Relaxed structures from a DFT study of an adlayer of atomic I on Si-terminated C49-TiSi2(021) (axes a < c < b)

They can include metastable forms and reference structures, such as a clean host or a free molecule. Learned potentials proposed many of the starting structures, and made any amorphous part.

A slab (I3Si60Ti30), relaxed in rev-vdW-DF2 with the first 50 atoms held:
93
Lattice="11.7086 0 0 -1.6479 11.592 0 0 0 25" pbc="T T F"
Si 1.822 2.099 6
Si 10.859 4.418 6
Si 8.188 6.736 6
Si 5.517 9.055 6
Si 2.845 11.373 6
Si 8.806 2.053 6.371
Si 6.135 4.371 6.371
Si 3.464 6.689 6.371
Si 0.793 9.008 6.371
Si 9.83 11.326 6.371
Ti 7.108 0.096 7.026
Ti 4.437 2.414 7.026
Ti 1.766 4.732 7.026
Ti -0.906 7.051 7.026
Ti 8.132 9.369 7.026
Ti 11.299 2.226 7.299
Ti 8.627 4.544 7.299
Ti 5.956 6.863 7.299
Ti 3.285 9.181 7.299
Ti 0.614 11.499 7.299
Si 9.6 0.269 7.954
Si 6.929 2.587 7.954
Si 4.258 4.906 7.954
Si 1.586 7.224 7.954
Si -1.085 9.543 7.954
Si 4.876 0.222 8.325
Si 2.205 2.541 8.325
Si -0.466 4.859 8.325
Si 8.571 7.177 8.325
Si 5.9 9.496 8.325
Si 0.732 0.844 9.162
Si 9.77 3.162 9.162
Si 7.098 5.481 9.162
Si 4.427 7.799 9.162
Si 1.756 10.117 9.162
Si 7.717 0.797 9.533
Si 5.045 3.115 9.533
Si 2.374 5.434 9.533
Si -0.297 7.752 9.533
Si 8.74 10.07 9.533
Ti 3.347 1.158 10.188
Ti 0.676 3.477 10.188
Ti 9.713 5.795 10.188
Ti 7.042 8.114 10.188
Ti 4.371 10.432 10.188
Ti 10.209 0.97 10.46
Ti 7.538 3.289 10.46
Ti 4.866 5.607 10.46
Ti 2.195 7.926 10.46
Ti -0.476 10.244 10.46
Si 5.858 1.342 11.14
Si 3.175 3.671 11.136
Si 0.49 5.987 11.128
Si 9.539 8.285 11.135
Si 6.873 10.602 11.121
Si 1.086 1.287 11.462
Si 10.165 3.633 11.499
Si 7.498 5.95 11.504
Si 4.851 8.241 11.475
Si 2.117 10.526 11.475
Si 8.69 1.928 12.316
Si 6.025 4.249 12.325
Si 3.345 6.553 12.314
Si 9.701 11.166 12.311
Si 0.711 8.906 12.505
Si 3.956 1.881 12.81
Si 1.228 4.179 12.784
Si 10.26 6.436 12.767
Si 7.607 8.767 12.781
Si 5.006 11.084 12.787
Ti 11.209 2.144 13.285
Ti 8.552 4.466 13.315
Ti 5.878 6.795 13.316
Ti 3.337 9.074 13.278
Ti 0.508 11.501 13.286
Ti 1.073 6.643 13.624
Ti 10.111 8.946 13.632
Ti 7.493 11.309 13.606
Ti 6.471 2.044 13.656
Ti 3.779 4.38 13.657
Si 3.014 11.537 14.148
Si 1.954 2.325 14.154
Si -0.634 4.679 14.3
Si 8.394 7.03 14.301
Si 5.853 9.369 14.353
Si 8.935 2.134 14.625
Si 6.224 4.491 14.632
Si 3.497 6.841 14.619
Si 9.931 11.373 14.625
Si 1.416 9.705 14.829
I -0.206 7.841 15.946
I 5.716 0.884 16.27
I 2.74 3.478 16.286

A slab (I4Si60Ti30), relaxed in rev-vdW-DF2 with the first 50 atoms held:
94
Lattice="11.7086 0 0 -1.6479 11.592 0 0 0 25" pbc="T T F"
Si 1.822 2.099 6
Si 10.859 4.418 6
Si 8.188 6.736 6
Si 5.517 9.055 6
Si 2.845 11.373 6
Si 8.806 2.053 6.371
Si 6.135 4.371 6.371
Si 3.464 6.689 6.371
Si 0.793 9.008 6.371
Si 9.83 11.326 6.371
Ti 7.108 0.096 7.026
Ti 4.437 2.414 7.026
Ti 1.766 4.732 7.026
Ti -0.906 7.051 7.026
Ti 8.132 9.369 7.026
Ti 11.299 2.226 7.299
Ti 8.627 4.544 7.299
Ti 5.956 6.863 7.299
Ti 3.285 9.181 7.299
Ti 0.614 11.499 7.299
Si 9.6 0.269 7.954
Si 6.929 2.587 7.954
Si 4.258 4.906 7.954
Si 1.586 7.224 7.954
Si -1.085 9.543 7.954
Si 4.876 0.222 8.325
Si 2.205 2.541 8.325
Si -0.466 4.859 8.325
Si 8.571 7.177 8.325
Si 5.9 9.496 8.325
Si 0.732 0.844 9.162
Si 9.77 3.162 9.162
Si 7.098 5.481 9.162
Si 4.427 7.799 9.162
Si 1.756 10.117 9.162
Si 7.717 0.797 9.533
Si 5.045 3.115 9.533
Si 2.374 5.434 9.533
Si -0.297 7.752 9.533
Si 8.74 10.07 9.533
Ti 3.347 1.158 10.188
Ti 0.676 3.477 10.188
Ti 9.713 5.795 10.188
Ti 7.042 8.114 10.188
Ti 4.371 10.432 10.188
Ti 10.209 0.97 10.46
Ti 7.538 3.289 10.46
Ti 4.866 5.607 10.46
Ti 2.195 7.926 10.46
Ti -0.476 10.244 10.46
Si 5.848 1.344 11.133
Si 3.169 3.66 11.136
Si 0.497 5.969 11.116
Si 9.544 8.289 11.136
Si 6.874 10.616 11.133
Si 1.089 1.268 11.473
Si 10.162 3.615 11.484
Si 7.468 5.894 11.473
Si 4.797 8.215 11.468
Si 2.115 10.543 11.468
Si 8.676 1.902 12.31
Si 5.998 4.208 12.319
Si 3.327 6.528 12.312
Si 0.652 8.849 12.312
Si 9.688 11.168 12.319
Si 3.933 1.848 12.815
Si 1.216 4.155 12.785
Si 10.309 6.426 12.785
Si 7.642 8.791 12.815
Si 4.962 11.114 12.813
Ti 11.19 2.149 13.286
Ti 8.566 4.426 13.286
Ti 5.868 6.753 13.296
Ti 3.201 9.085 13.265
Ti 0.517 11.397 13.296
Ti 1.105 6.669 13.591
Ti 6.443 2.036 13.657
Ti 3.753 4.365 13.654
Ti 10.159 8.967 13.654
Ti 7.475 11.302 13.657
Si 1.923 2.26 14.162
Si 8.333 6.859 14.162
Si 5.639 9.183 14.173
Si 2.956 11.512 14.173
Si -0.588 4.719 14.357
Si 8.902 2.162 14.62
Si 6.221 4.487 14.627
Si 3.536 6.828 14.626
Si 0.92 9.098 14.626
Si 9.933 11.428 14.627
I 5.501 1.075 16.264
I 2.632 3.548 16.256
I 9.508 7.742 16.257
I 6.656 10.234 16.263

A slab (I4Si60Ti30), relaxed in rev-vdW-DF2 with the first 50 atoms held:
94
Lattice="11.7086 0 0 -1.6479 11.592 0 0 0 25" pbc="T T F"
Si 1.822 2.099 6
Si 10.859 4.418 6
Si 8.188 6.736 6
Si 5.517 9.055 6
Si 2.845 11.373 6
Si 8.806 2.053 6.371
Si 6.135 4.371 6.371
Si 3.464 6.689 6.371
Si 0.793 9.008 6.371
Si 9.83 11.326 6.371
Ti 7.108 0.096 7.026
Ti 4.437 2.414 7.026
Ti 1.766 4.732 7.026
Ti -0.906 7.051 7.026
Ti 8.132 9.369 7.026
Ti 11.299 2.226 7.299
Ti 8.627 4.544 7.299
Ti 5.956 6.863 7.299
Ti 3.285 9.181 7.299
Ti 0.614 11.499 7.299
Si 9.6 0.269 7.954
Si 6.929 2.587 7.954
Si 4.258 4.906 7.954
Si 1.586 7.224 7.954
Si -1.085 9.543 7.954
Si 4.876 0.222 8.325
Si 2.205 2.541 8.325
Si -0.466 4.859 8.325
Si 8.571 7.177 8.325
Si 5.9 9.496 8.325
Si 0.732 0.844 9.162
Si 9.77 3.162 9.162
Si 7.098 5.481 9.162
Si 4.427 7.799 9.162
Si 1.756 10.117 9.162
Si 7.717 0.797 9.533
Si 5.045 3.115 9.533
Si 2.374 5.434 9.533
Si -0.297 7.752 9.533
Si 8.74 10.07 9.533
Ti 3.347 1.158 10.188
Ti 0.676 3.477 10.188
Ti 9.713 5.795 10.188
Ti 7.042 8.114 10.188
Ti 4.371 10.432 10.188
Ti 10.209 0.97 10.46
Ti 7.538 3.289 10.46
Ti 4.866 5.607 10.46
Ti 2.195 7.926 10.46
Ti -0.476 10.244 10.46
Si 5.856 1.336 11.132
Si 3.182 3.667 11.133
Si 0.499 5.986 11.132
Si 9.525 8.299 11.125
Si 6.876 10.599 11.125
Si 1.086 1.251 11.467
Si 10.116 3.604 11.458
Si 7.492 5.941 11.496
Si 4.828 8.253 11.496
Si 2.144 10.522 11.458
Si 8.669 1.89 12.314
Si 6.012 4.233 12.316
Si 3.345 6.548 12.316
Si 0.651 8.848 12.314
Si 9.732 11.213 12.486
Si 3.974 1.851 12.801
Si 1.273 4.195 12.801
Si 10.258 6.489 12.777
Si 7.586 8.741 12.759
Si 4.98 11.069 12.777
Ti 11.192 2.22 13.264
Ti 8.526 4.451 13.291
Ti 5.877 6.772 13.305
Ti 3.207 9.068 13.291
Ti 0.622 11.393 13.264
Ti 10.098 8.959 13.626
Ti 7.449 11.259 13.626
Ti 6.47 2.026 13.651
Ti 3.785 4.361 13.656
Ti 1.095 6.691 13.651
Si 10.98 4.635 14.149
Si 3.043 11.523 14.149
Si 1.962 2.26 14.152
Si 8.401 6.986 14.3
Si 5.734 9.3 14.3
Si 8.951 2.098 14.619
Si 6.243 4.465 14.625
Si 3.542 6.809 14.625
Si 0.817 9.158 14.619
Si 0.36 0.415 14.82
I 8.805 10.146 15.953
I 5.789 0.817 16.276
I 2.89 3.33 16.269
I -0.007 5.846 16.276

A slab (I4Si60Ti30), relaxed in rev-vdW-DF2 with the first 50 atoms held:
94
Lattice="11.7086 0 0 -1.6479 11.592 0 0 0 25" pbc="T T F"
Si 1.822 2.099 6
Si 10.859 4.418 6
Si 8.188 6.736 6
Si 5.517 9.055 6
Si 2.845 11.373 6
Si 8.806 2.053 6.371
Si 6.135 4.371 6.371
Si 3.464 6.689 6.371
Si 0.793 9.008 6.371
Si 9.83 11.326 6.371
Ti 7.108 0.096 7.026
Ti 4.437 2.414 7.026
Ti 1.766 4.732 7.026
Ti -0.906 7.051 7.026
Ti 8.132 9.369 7.026
Ti 11.299 2.226 7.299
Ti 8.627 4.544 7.299
Ti 5.956 6.863 7.299
Ti 3.285 9.181 7.299
Ti 0.614 11.499 7.299
Si 9.6 0.269 7.954
Si 6.929 2.587 7.954
Si 4.258 4.906 7.954
Si 1.586 7.224 7.954
Si -1.085 9.543 7.954
Si 4.876 0.222 8.325
Si 2.205 2.541 8.325
Si -0.466 4.859 8.325
Si 8.571 7.177 8.325
Si 5.9 9.496 8.325
Si 0.732 0.844 9.162
Si 9.77 3.162 9.162
Si 7.098 5.481 9.162
Si 4.427 7.799 9.162
Si 1.756 10.117 9.162
Si 7.717 0.797 9.533
Si 5.045 3.115 9.533
Si 2.374 5.434 9.533
Si -0.297 7.752 9.533
Si 8.74 10.07 9.533
Ti 3.347 1.158 10.188
Ti 0.676 3.477 10.188
Ti 9.713 5.795 10.188
Ti 7.042 8.114 10.188
Ti 4.371 10.432 10.188
Ti 10.209 0.97 10.46
Ti 7.538 3.289 10.46
Ti 4.866 5.607 10.46
Ti 2.195 7.926 10.46
Ti -0.476 10.244 10.46
Si 5.853 1.341 11.136
Si 3.175 3.665 11.136
Si 0.5 5.972 11.12
Si 9.537 8.291 11.142
Si 6.865 10.609 11.12
Si 1.099 1.272 11.479
Si 10.16 3.629 11.492
Si 7.466 5.904 11.492
Si 4.834 8.251 11.492
Si 2.128 10.541 11.479
Si 8.681 1.916 12.308
Si 6.014 4.231 12.338
Si 3.346 6.545 12.308
Si 0.665 8.854 12.32
Si 9.696 11.178 12.32
Si 3.943 1.845 12.82
Si 1.223 4.161 12.807
Si 10.307 6.442 12.806
Si 7.598 8.793 12.806
Si 4.971 11.07 12.807
Ti 11.195 2.161 13.281
Ti 8.568 4.438 13.312
Ti 5.859 6.788 13.312
Ti 3.235 9.069 13.281
Ti 0.524 11.396 13.313
Ti 6.442 2.05 13.641
Ti 3.794 4.348 13.641
Ti 1.111 6.672 13.606
Ti 7.473 11.313 13.606
Ti 10.145 8.99 13.662
Si 1.936 2.269 14.173
Si 8.321 6.89 14.168
Si 2.997 11.51 14.173
Si -0.587 4.734 14.368
Si 5.793 9.358 14.368
Si 8.899 2.147 14.623
Si 3.544 6.794 14.623
Si 0.909 9.093 14.63
Si 9.898 11.453 14.63
Si 6.192 4.436 14.761
I 5.708 0.923 16.249
I 2.782 3.463 16.249
I 9.274 7.988 16.256
I 6.588 4.892 17.251

A slab (I4Si60Ti30), relaxed in rev-vdW-DF2 with the first 50 atoms held:
94
Lattice="11.7086 0 0 -1.6479 11.592 0 0 0 25" pbc="T T F"
Si 1.822 2.099 6
Si 10.859 4.418 6
Si 8.188 6.736 6
Si 5.517 9.055 6
Si 2.845 11.373 6
Si 8.806 2.053 6.371
Si 6.135 4.371 6.371
Si 3.464 6.689 6.371
Si 0.793 9.008 6.371
Si 9.83 11.326 6.371
Ti 7.108 0.096 7.026
Ti 4.437 2.414 7.026
Ti 1.766 4.732 7.026
Ti -0.906 7.051 7.026
Ti 8.132 9.369 7.026
Ti 11.299 2.226 7.299
Ti 8.627 4.544 7.299
Ti 5.956 6.863 7.299
Ti 3.285 9.181 7.299
Ti 0.614 11.499 7.299
Si 9.6 0.269 7.954
Si 6.929 2.587 7.954
Si 4.258 4.906 7.954
Si 1.586 7.224 7.954
Si -1.085 9.543 7.954
Si 4.876 0.222 8.325
Si 2.205 2.541 8.325
Si -0.466 4.859 8.325
Si 8.571 7.177 8.325
Si 5.9 9.496 8.325
Si 0.732 0.844 9.162
Si 9.77 3.162 9.162
Si 7.098 5.481 9.162
Si 4.427 7.799 9.162
Si 1.756 10.117 9.162
Si 7.717 0.797 9.533
Si 5.045 3.115 9.533
Si 2.374 5.434 9.533
Si -0.297 7.752 9.533
Si 8.74 10.07 9.533
Ti 3.347 1.158 10.188
Ti 0.676 3.477 10.188
Ti 9.713 5.795 10.188
Ti 7.042 8.114 10.188
Ti 4.371 10.432 10.188
Ti 10.209 0.97 10.46
Ti 7.538 3.289 10.46
Ti 4.866 5.607 10.46
Ti 2.195 7.926 10.46
Ti -0.476 10.244 10.46
Si 5.842 1.337 11.123
Si 3.172 3.659 11.14
Si 0.504 5.977 11.118
Si 9.547 8.293 11.141
Si 6.866 10.618 11.14
Si 1.103 1.267 11.482
Si 10.174 3.62 11.491
Si 7.465 5.903 11.478
Si 4.792 8.224 11.486
Si 2.152 10.578 11.492
Si 8.689 1.911 12.312
Si 6.001 4.217 12.318
Si 3.336 6.548 12.324
Si 0.669 8.869 12.31
Si 9.703 11.178 12.33
Si 3.943 1.803 12.815
Si 1.226 4.158 12.802
Si 10.316 6.429 12.806
Si 7.632 8.803 12.826
Si 4.917 11.111 12.805
Ti 11.204 2.15 13.305
Ti 8.57 4.439 13.281
Ti 5.863 6.757 13.309
Ti 3.187 9.11 13.285
Ti 0.558 11.388 13.312
Ti 6.448 2.039 13.609
Ti 3.754 4.383 13.649
Ti 1.128 6.664 13.593
Ti 10.156 8.977 13.667
Ti 7.464 11.318 13.667
Si 1.966 2.26 14.162
Si 8.33 6.875 14.167
Si 5.625 9.204 14.182
Si 4.756 0.096 14.372
Si -0.567 4.723 14.376
Si 8.882 2.185 14.622
Si 6.224 4.46 14.631
Si 0.921 9.075 14.624
Si 9.926 11.435 14.634
Si 3.499 6.771 14.75
I 2.862 3.381 16.256
I 9.408 7.831 16.269
I 6.445 10.429 16.259
I 3.804 7.264 17.244

A slab (I5Si60Ti30), relaxed in rev-vdW-DF2 with the first 50 atoms held:
95
Lattice="11.7086 0 0 -1.6479 11.592 0 0 0 25" pbc="T T F"
Si 1.822 2.099 6
Si 10.859 4.418 6
Si 8.188 6.736 6
Si 5.517 9.055 6
Si 2.845 11.373 6
Si 8.806 2.053 6.371
Si 6.135 4.371 6.371
Si 3.464 6.689 6.371
Si 0.793 9.008 6.371
Si 9.83 11.326 6.371
Ti 7.108 0.096 7.026
Ti 4.437 2.414 7.026
Ti 1.766 4.732 7.026
Ti -0.906 7.051 7.026
Ti 8.132 9.369 7.026
Ti 11.299 2.226 7.299
Ti 8.627 4.544 7.299
Ti 5.956 6.863 7.299
Ti 3.285 9.181 7.299
Ti 0.614 11.499 7.299
Si 9.6 0.269 7.954
Si 6.929 2.587 7.954
Si 4.258 4.906 7.954
Si 1.586 7.224 7.954
Si -1.085 9.543 7.954
Si 4.876 0.222 8.325
Si 2.205 2.541 8.325
Si -0.466 4.859 8.325
Si 8.571 7.177 8.325
Si 5.9 9.496 8.325
Si 0.732 0.844 9.162
Si 9.77 3.162 9.162
Si 7.098 5.481 9.162
Si 4.427 7.799 9.162
Si 1.756 10.117 9.162
Si 7.717 0.797 9.533
Si 5.045 3.115 9.533
Si 2.374 5.434 9.533
Si -0.297 7.752 9.533
Si 8.74 10.07 9.533
Ti 3.347 1.158 10.188
Ti 0.676 3.477 10.188
Ti 9.713 5.795 10.188
Ti 7.042 8.114 10.188
Ti 4.371 10.432 10.188
Ti 10.209 0.97 10.46
Ti 7.538 3.289 10.46
Ti 4.866 5.607 10.46
Ti 2.195 7.926 10.46
Ti -0.476 10.244 10.46
Si 5.839 1.331 11.118
Si 3.179 3.655 11.133
Si 0.511 5.98 11.129
Si 9.544 8.299 11.134
Si 6.862 10.615 11.135
Si 1.103 1.256 11.475
Si 10.138 3.579 11.47
Si 7.454 5.905 11.469
Si 4.782 8.222 11.485
Si 2.151 10.567 11.489
Si 8.669 1.892 12.314
Si 5.991 4.211 12.309
Si 3.327 6.539 12.325
Si 0.662 8.854 12.31
Si 9.694 11.162 12.32
Si 3.942 1.788 12.791
Si 1.271 4.15 12.81
Si 10.306 6.472 12.813
Si 7.618 8.804 12.814
Si 4.91 11.103 12.788
Ti 11.21 2.114 13.295
Ti 8.536 4.448 13.268
Ti 5.856 6.757 13.293
Ti 3.176 9.097 13.293
Ti 0.551 11.373 13.29
Ti 6.444 2.034 13.596
Ti 3.776 4.356 13.633
Ti 1.13 6.649 13.648
Ti 10.136 8.986 13.662
Ti 7.448 11.32 13.656
Si 1.978 2.224 14.164
Si 10.979 4.549 14.181
Si 8.301 6.881 14.168
Si 5.613 9.205 14.177
Si 4.75 0.079 14.355
Si 8.879 2.194 14.625
Si 6.235 4.468 14.624
Si 0.894 9.093 14.623
Si 9.914 11.439 14.627
Si 3.533 6.746 14.747
I 3.119 3.153 16.24
I 0.31 5.62 16.239
I 6.344 10.517 16.242
I 9.188 8.021 16.265
I 3.902 7.21 17.249

A slab (I5Si60Ti30), relaxed in rev-vdW-DF2 with the first 50 atoms held:
95
Lattice="11.7086 0 0 -1.6479 11.592 0 0 0 25" pbc="T T F"
Si 1.822 2.099 6
Si 10.859 4.418 6
Si 8.188 6.736 6
Si 5.517 9.055 6
Si 2.845 11.373 6
Si 8.806 2.053 6.371
Si 6.135 4.371 6.371
Si 3.464 6.689 6.371
Si 0.793 9.008 6.371
Si 9.83 11.326 6.371
Ti 7.108 0.096 7.026
Ti 4.437 2.414 7.026
Ti 1.766 4.732 7.026
Ti -0.906 7.051 7.026
Ti 8.132 9.369 7.026
Ti 11.299 2.226 7.299
Ti 8.627 4.544 7.299
Ti 5.956 6.863 7.299
Ti 3.285 9.181 7.299
Ti 0.614 11.499 7.299
Si 9.6 0.269 7.954
Si 6.929 2.587 7.954
Si 4.258 4.906 7.954
Si 1.586 7.224 7.954
Si -1.085 9.543 7.954
Si 4.876 0.222 8.325
Si 2.205 2.541 8.325
Si -0.466 4.859 8.325
Si 8.571 7.177 8.325
Si 5.9 9.496 8.325
Si 0.732 0.844 9.162
Si 9.77 3.162 9.162
Si 7.098 5.481 9.162
Si 4.427 7.799 9.162
Si 1.756 10.117 9.162
Si 7.717 0.797 9.533
Si 5.045 3.115 9.533
Si 2.374 5.434 9.533
Si -0.297 7.752 9.533
Si 8.74 10.07 9.533
Ti 3.347 1.158 10.188
Ti 0.676 3.477 10.188
Ti 9.713 5.795 10.188
Ti 7.042 8.114 10.188
Ti 4.371 10.432 10.188
Ti 10.209 0.97 10.46
Ti 7.538 3.289 10.46
Ti 4.866 5.607 10.46
Ti 2.195 7.926 10.46
Ti -0.476 10.244 10.46
Si 5.851 1.345 11.13
Si 3.17 3.66 11.136
Si 0.496 5.968 11.115
Si 9.543 8.291 11.136
Si 6.875 10.619 11.13
Si 1.085 1.266 11.475
Si 10.161 3.612 11.49
Si 7.467 5.889 11.475
Si 4.798 8.215 11.471
Si 2.115 10.544 11.471
Si 8.68 1.907 12.309
Si 5.998 4.206 12.32
Si 3.327 6.528 12.315
Si 0.652 8.849 12.315
Si 9.685 11.167 12.32
Si 3.936 1.846 12.819
Si 1.217 4.156 12.782
Si 10.309 6.427 12.782
Si 7.639 8.794 12.819
Si 4.96 11.111 12.812
Ti 11.186 2.152 13.287
Ti 8.57 4.422 13.286
Ti 5.868 6.749 13.3
Ti 3.202 9.085 13.27
Ti 0.513 11.396 13.3
Ti 6.467 2.026 13.647
Ti 1.1 6.663 13.594
Ti 7.461 11.325 13.647
Ti 3.758 4.362 13.658
Ti 10.156 8.971 13.658
Si 1.924 2.263 14.157
Si 8.336 6.86 14.158
Si 5.648 9.187 14.183
Si 2.958 11.521 14.182
Si -0.596 4.71 14.349
Si 6.233 4.473 14.631
Si 3.532 6.826 14.627
Si 0.918 9.094 14.627
Si 9.917 11.437 14.63
Si 8.869 2.125 14.729
I 5.534 1.087 16.248
I 6.664 10.272 16.248
I 2.629 3.537 16.253
I 9.497 7.738 16.253
I 9.3 2.638 17.216

A slab (I5Si60Ti30), relaxed in rev-vdW-DF2 with the first 50 atoms held:
95
Lattice="11.7086 0 0 -1.6479 11.592 0 0 0 25" pbc="T T F"
Si 1.822 2.099 6
Si 10.859 4.418 6
Si 8.188 6.736 6
Si 5.517 9.055 6
Si 2.845 11.373 6
Si 8.806 2.053 6.371
Si 6.135 4.371 6.371
Si 3.464 6.689 6.371
Si 0.793 9.008 6.371
Si 9.83 11.326 6.371
Ti 7.108 0.096 7.026
Ti 4.437 2.414 7.026
Ti 1.766 4.732 7.026
Ti -0.906 7.051 7.026
Ti 8.132 9.369 7.026
Ti 11.299 2.226 7.299
Ti 8.627 4.544 7.299
Ti 5.956 6.863 7.299
Ti 3.285 9.181 7.299
Ti 0.614 11.499 7.299
Si 9.6 0.269 7.954
Si 6.929 2.587 7.954
Si 4.258 4.906 7.954
Si 1.586 7.224 7.954
Si -1.085 9.543 7.954
Si 4.876 0.222 8.325
Si 2.205 2.541 8.325
Si -0.466 4.859 8.325
Si 8.571 7.177 8.325
Si 5.9 9.496 8.325
Si 0.732 0.844 9.162
Si 9.77 3.162 9.162
Si 7.098 5.481 9.162
Si 4.427 7.799 9.162
Si 1.756 10.117 9.162
Si 7.717 0.797 9.533
Si 5.045 3.115 9.533
Si 2.374 5.434 9.533
Si -0.297 7.752 9.533
Si 8.74 10.07 9.533
Ti 3.347 1.158 10.188
Ti 0.676 3.477 10.188
Ti 9.713 5.795 10.188
Ti 7.042 8.114 10.188
Ti 4.371 10.432 10.188
Ti 10.209 0.97 10.46
Ti 7.538 3.289 10.46
Ti 4.866 5.607 10.46
Ti 2.195 7.926 10.46
Ti -0.476 10.244 10.46
Si 5.855 1.312 11.135
Si 3.177 3.666 11.123
Si 0.512 5.986 11.136
Si 9.549 8.298 11.123
Si 6.841 10.618 11.135
Si 1.123 1.246 11.458
Si 10.121 3.567 11.469
Si 7.441 5.924 11.458
Si 4.807 8.272 11.508
Si 2.17 10.56 11.508
Si 5.998 4.21 12.319
Si 3.344 6.555 12.314
Si 0.677 8.87 12.314
Si 9.69 11.168 12.319
Si 8.703 1.934 12.478
Si 3.955 1.85 12.721
Si 7.641 8.813 12.721
Si 1.301 4.167 12.806
Si 10.309 6.511 12.806
Si 4.903 11.045 12.812
Ti 11.312 2.117 13.267
Ti 8.517 4.542 13.267
Ti 5.858 6.784 13.299
Ti 0.55 11.392 13.299
Ti 3.205 9.089 13.38
Ti 6.422 1.99 13.636
Ti 3.8 4.347 13.645
Ti 10.135 9.011 13.645
Ti 7.432 11.274 13.636
Ti 1.112 6.677 13.652
Si 2.03 2.246 14.15
Si 8.304 6.962 14.15
Si 10.998 4.578 14.156
Si 4.634 0.129 14.303
Si 5.841 9.243 14.303
Si 6.284 4.422 14.626
Si 3.567 6.759 14.63
Si 0.847 9.12 14.63
Si 9.86 11.48 14.626
Si 9.385 2.719 14.801
I 7.806 0.899 15.968
I 3.126 3.141 16.271
I 0.22 5.649 16.269
I 9.035 8.174 16.271
I 3.658 9.61 16.355

A slab (I5Si60Ti30), relaxed in rev-vdW-DF2 with the first 50 atoms held:
95
Lattice="11.7086 0 0 -1.6479 11.592 0 0 0 25" pbc="T T F"
Si 1.822 2.099 6
Si 10.859 4.418 6
Si 8.188 6.736 6
Si 5.517 9.055 6
Si 2.845 11.373 6
Si 8.806 2.053 6.371
Si 6.135 4.371 6.371
Si 3.464 6.689 6.371
Si 0.793 9.008 6.371
Si 9.83 11.326 6.371
Ti 7.108 0.096 7.026
Ti 4.437 2.414 7.026
Ti 1.766 4.732 7.026
Ti -0.906 7.051 7.026
Ti 8.132 9.369 7.026
Ti 11.299 2.226 7.299
Ti 8.627 4.544 7.299
Ti 5.956 6.863 7.299
Ti 3.285 9.181 7.299
Ti 0.614 11.499 7.299
Si 9.6 0.269 7.954
Si 6.929 2.587 7.954
Si 4.258 4.906 7.954
Si 1.586 7.224 7.954
Si -1.085 9.543 7.954
Si 4.876 0.222 8.325
Si 2.205 2.541 8.325
Si -0.466 4.859 8.325
Si 8.571 7.177 8.325
Si 5.9 9.496 8.325
Si 0.732 0.844 9.162
Si 9.77 3.162 9.162
Si 7.098 5.481 9.162
Si 4.427 7.799 9.162
Si 1.756 10.117 9.162
Si 7.717 0.797 9.533
Si 5.045 3.115 9.533
Si 2.374 5.434 9.533
Si -0.297 7.752 9.533
Si 8.74 10.07 9.533
Ti 3.347 1.158 10.188
Ti 0.676 3.477 10.188
Ti 9.713 5.795 10.188
Ti 7.042 8.114 10.188
Ti 4.371 10.432 10.188
Ti 10.209 0.97 10.46
Ti 7.538 3.289 10.46
Ti 4.866 5.607 10.46
Ti 2.195 7.926 10.46
Ti -0.476 10.244 10.46
Si 5.847 1.345 11.135
Si 3.167 3.664 11.133
Si 0.499 5.971 11.115
Si 9.544 8.289 11.138
Si 6.873 10.615 11.132
Si 1.091 1.267 11.474
Si 10.162 3.617 11.487
Si 7.464 5.892 11.474
Si 4.796 8.214 11.478
Si 2.116 10.537 11.469
Si 8.675 1.902 12.312
Si 5.994 4.207 12.321
Si 3.33 6.533 12.308
Si 0.65 8.843 12.309
Si 9.689 11.167 12.321
Si 3.926 1.849 12.822
Si 1.212 4.151 12.788
Si 10.31 6.422 12.791
Si 7.631 8.79 12.817
Si 4.964 11.105 12.813
Ti 11.189 2.143 13.283
Ti 8.56 4.425 13.289
Ti 5.863 6.749 13.293
Ti 3.196 9.078 13.267
Ti 0.517 11.391 13.296
Ti 1.125 6.661 13.582
Ti 6.438 2.036 13.664
Ti 3.735 4.394 13.653
Ti 10.162 8.963 13.661
Ti 7.475 11.301 13.66
Si 1.922 2.259 14.174
Si 8.334 6.862 14.159
Si 5.625 9.171 14.186
Si 2.959 11.513 14.167
Si -0.586 4.719 14.365
Si 8.902 2.16 14.621
Si 6.202 4.492 14.631
Si 0.93 9.075 14.623
Si 9.934 11.426 14.628
Si 3.503 6.789 14.73
I 2.64 3.563 16.243
I 5.495 1.065 16.262
I 9.499 7.739 16.255
I 6.662 10.243 16.251
I 3.802 7.251 17.24
